Relaxed surfaces of TaGaSi (Fdd2)

Miller indices refer to the conventional cell with roughly a = 8.8 Å, b = 4.9 Å, c = 8.4 Å. A slab's termination, or an adsorbate's site, needn't be the most stable one. Unless it was free, the lattice is the bulk crystal's, which may come from another functional.

A (111) slab (16 Ga, 16 Si and 16 Ta atoms), relaxed in r2SCAN with the first 20 atoms held:
48
Lattice="5.0398 0 0 2.454 9.4812 0 0 0 30.2976" pbc="T T F"
Ga 3.747 4.074 12.557
Ga 4.974 8.815 12.557
Ta 5.04 0.009 12.903
Ta 6.267 4.749 12.903
Ta 2.52 1.886 13.865
Ta 3.747 6.626 13.865
Si 5.04 2.512 14.186
Si 6.267 7.253 14.186
Si 2.52 4.389 15.149
Si 3.747 9.13 15.149
Ga 3.813 0.223 15.444
Ga 5.04 4.964 15.444
Ga 1.293 2.1 16.406
Ga 2.52 6.841 16.406
Ta 3.813 2.776 16.752
Ta 5.04 7.516 16.752
Ta 1.293 4.653 17.715
Ta 2.52 9.393 17.715
Si 2.586 0.538 18.036
Si 3.813 5.279 18.036
Si 2.203 8.151 7.475
Ga 4.53 9.109 7.787
Ga 2.888 4.294 7.926
Ga 6.168 6.052 8.611
Ga 5.026 1.285 8.74
Ta 3.691 6.727 9.13
Ta 2.492 1.987 9.155
Ta 4.919 3.823 9.883
Ta 6.17 8.599 9.92
Si 2.406 4.504 10.415
Si 3.652 9.193 10.385
Si 3.722 1.597 11.338
Si 4.977 6.329 11.291
Ga 1.185 2.21 11.595
Ga 2.43 6.938 11.579
Si 5.109 2.418 18.998
Si 6.385 7.179 19.023
Ga 2.583 2.993 19.296
Ga 3.845 7.738 19.296
Ga 5.148 4.866 20.055
Ga 3.846 0.17 20.492
Ta 1.342 0.837 20.613
Ta 2.636 5.554 20.751
Ta 4.025 2.722 21.464
Ta 5.24 7.286 21.493
Si 2.786 8.066 21.733
Si 1.555 3.117 21.894
Si 5.019 4.935 22.447

A (111) slab (8 Ga, 8 Si and 8 Ta atoms), relaxed in r2SCAN with the first 8 atoms held:
24
Lattice="4.8968 0 0 -1.2628 4.879 0 0 0 29.3352" pbc="T T F"
Ta 2.44 1.967 12.608
Si 1.202 4.25 12.929
Si 0.016 1.34 13.892
Ga 3.725 3.635 14.186
Ga 2.54 0.725 15.149
Ta 1.254 2.996 15.495
Ta 0.069 0.086 16.457
Si 3.728 2.368 16.779
Ga 2.273 4.518 7.515
Ta 2.392 2.006 7.944
Ta -0.126 3.84 8.719
Si -0.023 1.305 8.775
Si 2.396 3.25 10.09
Ga 2.45 0.633 10.327
Ga 0.016 2.604 11.258
Ta 4.885 0.002 11.652
Si 1.277 4.326 17.739
Ga 1.386 1.773 18.025
Ga 3.774 3.682 19.008
Ta 3.827 1.088 19.258
Ta 1.31 3.099 20.34
Si 1.382 0.508 20.415
Si 3.742 2.599 21.496
Ga 3.465 0.174 22.015

A (100) slab (8 Ga, 8 Si and 8 Ta atoms), relaxed in r2SCAN:
24
Lattice="4.8968 0 0 -2.3712 4.2845 0 0 0 30.2425" pbc="T T F"
Ga 2.29 1.379 7.335
Si 0.222 2.985 7.429
Ta -0.006 0.055 7.608
Ta 3.712 2.103 9.494
Si 1.271 0.74 9.673
Ga 1.237 3.563 9.714
Si 3.72 0.729 11.831
Ga -1.21 3.554 11.799
Ta 1.267 2.109 11.881
Si 2.52 2.851 14.03
Ta 0.074 4.257 13.997
Ga -0.029 1.43 14.051
Ga 2.42 1.43 16.191
Si 0.072 2.851 16.213
Ta 2.523 4.257 16.245
Si 1.272 0.729 18.411
Ta 3.716 2.109 18.361
Ga 1.238 3.554 18.444
Ga -1.212 3.563 20.528
Si 3.72 0.74 20.57
Ta 1.264 2.103 20.749
Ta 2.443 0.055 22.634
Si 2.67 2.985 22.814
Ga -0.159 1.379 22.907

A (113) slab (10 Ga, 10 Si and 10 Ta atoms), relaxed in r2SCAN with the first 9 atoms held:
30
Lattice="5.0398 0 0 -1.3587 7.7395 0 0 0 24.9685" pbc="T T F"
Ta 0 0.005 10.444
Si 2.454 5.166 10.445
Ta 2.52 1.155 12.213
Ga 3.747 3.704 12.166
Si -0.066 6.315 12.213
Si 0 1.539 12.803
Ta 1.227 4.118 12.802
Ga 2.454 6.667 12.755
Ga 1.293 0.078 14.523
Ga 0.03 3.34 7.351
Si 1.281 5.772 7.595
Ta 3.814 0.812 7.702
Ga 3.771 6.238 7.942
Si 1.279 1.205 8.052
Ta 2.578 3.579 8.201
Ta -0.084 4.795 9.829
Ga 1.153 7.315 9.783
Si 3.799 2.225 9.961
Ga 1.256 2.563 10.384
Si 2.496 2.687 14.585
Ta 3.768 5.276 14.661
Ga -0.02 2.994 15.035
Si 1.239 5.706 15.139
Ta 3.812 0.508 15.205
Ta 1.291 1.667 16.866
Ga 2.404 4.186 16.949
Si -1.212 6.908 16.927
Ta -0.114 4.588 17.263
Si 3.841 2.058 17.49
Ga 1.288 7.058 17.487

A (110) slab (10 Ga, 10 Si and 10 Ta atoms), relaxed in r2SCAN:
30
Lattice="5.0398 0 0 0 8.4369 0 0 0 23.5518" pbc="T T F"
Ga 0.074 7.76 7.349
Ga 2.094 5.873 7.394
Ta 2.598 0.105 7.581
Ta 5.027 2.037 7.554
Si 2.494 2.689 7.551
Si 4.738 4.659 7.574
Ta 3.848 6.332 9.497
Ta 1.385 4.244 9.574
Si 1.321 7.083 9.634
Si 3.881 0.739 9.664
Ga 1.351 1.346 9.663
Ga 3.878 3.455 9.683
Ta 2.652 2.126 11.776
Si 0.132 2.86 11.776
Si 2.652 4.927 11.776
Ga 0.132 5.598 11.776
Ga 2.652 7.641 11.776
Ta 0.132 8.43 11.776
Si 1.422 0.739 13.888
Ga 3.952 1.346 13.889
Ga 1.425 3.455 13.869
Si 3.982 7.083 13.918
Ta 3.918 4.244 13.978
Ta 1.455 6.332 14.055
Ta 2.706 0.105 15.971
Ta 0.277 2.037 15.998
Si 2.81 2.689 16.001
Si 0.565 4.659 15.978
Ga 3.209 5.873 16.158
Ga 0.189 7.76 16.203
